Relaxed structures: BeCu2Cl4

In BeCu2Cl4, a fraction x of the Cl atoms was replaced by Br. Every composition used one cell of 7 atoms with 4 of these sites, and the atoms and the lattice relaxed.

BeCu2Cl4 (I-42m), relaxed in BEEF-vdW (VASP):
{"group": "I-42m", "cell": {"a": 5.512, "c": 9.905}, "sites": [["Be", "2a", 0, 0, 0], ["Cl", "8i", 0.219, 0.219, 0.8856], ["Cu", "4d", 0, 0.5, 0.25]]}

BeCu2BrCl3 (Cm), relaxed in PBEsol (our DFT code):
{"group": "Cm", "cell": {"a": 7.562, "b": 7.699, "c": 6.095, "beta": 126.87}, "sites": [["Be", "2a", 0.0107, 0, 0.0073], ["Br", "2a", 0.1501, 0.5, 0.7774], ["Cl", "2a", 0.1058, 0, 0.7603], ["Cl", "4b", 0.1204, 0.2204, 0.2335], ["Cu", "4b", 0.4963, 0.2555, 0.494]]}

BeCu2BrCl3 (Cm), relaxed in BEEF-vdW (VASP):
{"group": "Cm", "cell": {"a": 7.831, "b": 8.005, "c": 6.297, "beta": 126.96}, "sites": [["Be", "2a", 0.4891, 0.5, 0.9929], ["Br", "2a", 0.3448, 0, 0.2206], ["Cl", "2a", 0.4001, 0.5, 0.238], ["Cl", "4b", 0.382, 0.2863, 0.771], ["Cu", "4b", 0.001, 0.2477, 0.5033]]}

BeCu2Br2Cl2 (Fmm2), relaxed in PBEsol (our DFT code):
{"group": "Fmm2", "cell": {"a": 7.595, "b": 7.84, "c": 9.921}, "sites": [["Be", "4a", 0, 0, 0.0077], ["Br", "8d", 0.2398, 0, 0.8853], ["Cl", "8c", 0, 0.2179, 0.1167], ["Cu", "8b", 0.25, 0.25, 0.2441]]}

BeCu2Br2Cl2 (Fmm2), relaxed in BEEF-vdW (VASP):
{"group": "Fmm2", "cell": {"a": 7.877, "b": 8.166, "c": 10.234}, "sites": [["Be", "4a", 0, 0, 0.0077], ["Br", "8d", 0.234, 0, 0.8854], ["Cl", "8c", 0, 0.2106, 0.1145], ["Cu", "8b", 0.25, 0.25, 0.2462]]}

BeCu2Br3Cl (Cm), relaxed in PBEsol (our DFT code):
{"group": "Cm", "cell": {"a": 7.889, "b": 7.758, "c": 6.339, "beta": 127.33}, "sites": [["Be", "2a", 0.0034, 0, 0.9919], ["Br", "2a", 0.1566, 0.5, 0.7728], ["Br", "4b", 0.1178, 0.2356, 0.2307], ["Cl", "2a", 0.101, 0, 0.7622], ["Cu", "4b", 0.0017, 0.2428, 0.5058]]}

BeCu2Br3Cl (Cm), relaxed in BEEF-vdW (VASP):
{"group": "Cm", "cell": {"a": 8.203, "b": 8.06, "c": 6.56, "beta": 127.56}, "sites": [["Be", "2a", 0.0037, 0, 0.9919], ["Br", "2a", 0.164, 0.5, 0.7763], ["Br", "4b", 0.1172, 0.2294, 0.2294], ["Cl", "2a", 0.0947, 0, 0.765], ["Cu", "4b", 0.0016, 0.2464, 0.5039]]}

BeCu2Br4 (I-42m), relaxed in BEEF-vdW (VASP):
{"group": "I-42m", "cell": {"a": 5.818, "c": 10.566}, "sites": [["Be", "2a", 0, 0, 0], ["Br", "8i", 0.2259, 0.2259, 0.8853], ["Cu", "4d", 0, 0.5, 0.25]]}
